Computed properties of Cr3CoTe4Br4 (P1)

Cr3CoTe4Br4 was built from CoTeBr (C2/m; itself a constructed crystal) by replacing 75% of the Co by Cr in an ordered pattern.

Our DFT code relaxed the cell in rVV10, with our DFT code's soft PAW datasets, plane waves to 420 eV, Gaussian smearing of 0.02 eV. That geometry also served for r2SCAN+rVV10 (VASP) and the hybrid HISS (our DFT code).

Computing times, on virtual CPUs of a shared AMD EPYC server
Method | k-points | One run
rVV10 (our DFT code) | 5×5×4 | 4 min on 2 CPUs
r2SCAN+rVV10 (VASP) | 5×5×4 | not given
HISS (our DFT code) | 3×3×2 | 6.8 min on 2 CPUs
HSE06 (VASP) | 3×3×2 | not given
PBEsol+DMFT (w2dynamics) | 6×6×6 | not given
One run is the wall time to compute the 12-atom cell from scratch, at fixed geometry with those k-points, plus any analysis of its bands, orbitals and charges, which differs between methods. Semilocal runs correct the energies, forces and stresses of HISS (our DFT code) and HSE06 (VASP) for a coarse k-mesh, and a single run's time leaves them out. DMFT's k-points and times are for primitive cells, which can have fewer atoms, and one run covers its bands and all the iterations of its loop.

Spin-orbit coupling is left out of the properties listed below, though the crystal holds Te. The formation energy's elemental references include the Br2 molecule. HISS is a doubly range-separated hybrid on PBE, with exact exchange only at middle range. Bulk Cr3CoTe4Br4 was computed with parallel spins. At its relaxed geometry under rVV10, the lower of two antiparallel starts ends within 15 meV per magnetic atom, so the true order is left open. The geometry comes from the rVV10 functional, which tends to make lattice constants too large, by up to about 3%.

The crystal is triclinic (P1). Its primitive cell in POSCAR format:
Cr3CoTe4Br4
1.0
6.9126 1.877 -0.3046
4.1132 -1.8873 5.8364
0.0053 -7.5282 0.0025
Cr Co Br Te
3 1 4 4
Direct
0.2509 0.2473 0.0008
0.7423 0.7545 0.499
0.745 0.7542 0.996
0.2528 0.2537 0.4989
0.7041 0.0362 0.1669
0.7018 0.0356 0.6661
0.2915 0.9732 0.3346
0.2937 0.9692 0.8273
0.7881 0.4625 0.8322
0.8137 0.4552 0.34
0.2057 0.5292 0.659
0.2105 0.5291 0.1791

Property | rVV10 | r2SCAN+rVV10 | HISS
Band gap (eV) | 0.34 | 0.15 | 0.47
Formation energy (eV/atom) | −0.490 | n/a | n/a
Spin moment per atom (μB) | 0.75 | 0.75 | 0.75
Volume per atom (Å³) | 26.10 | n/a | n/a

In rVV10 the conduction edge is mainly Co d and Cr d. Dynamical mean-field theory (PBEsol+DMFT in w2dynamics; U = 8.1 eV and J = 0.88 eV on Co d; U = 5.7 eV and J = 0.7 eV on Cr d; a static U of 3 eV on Br p and 2 eV on Te p) describes the paramagnet at 600 K. Such results depend on U and J, and a gap is typically 0.6 eV off. The paramagnet is an insulator, whose states are 67% Cr and Co d just below the gap and 47% just above. It has a gap of about 0.4 eV and unscreened d moments of up to 3.6 μB.

Its rVV10 energy of mixing from CoTeBr and CrTeBr in the C2/m structure is +18 meV/atom.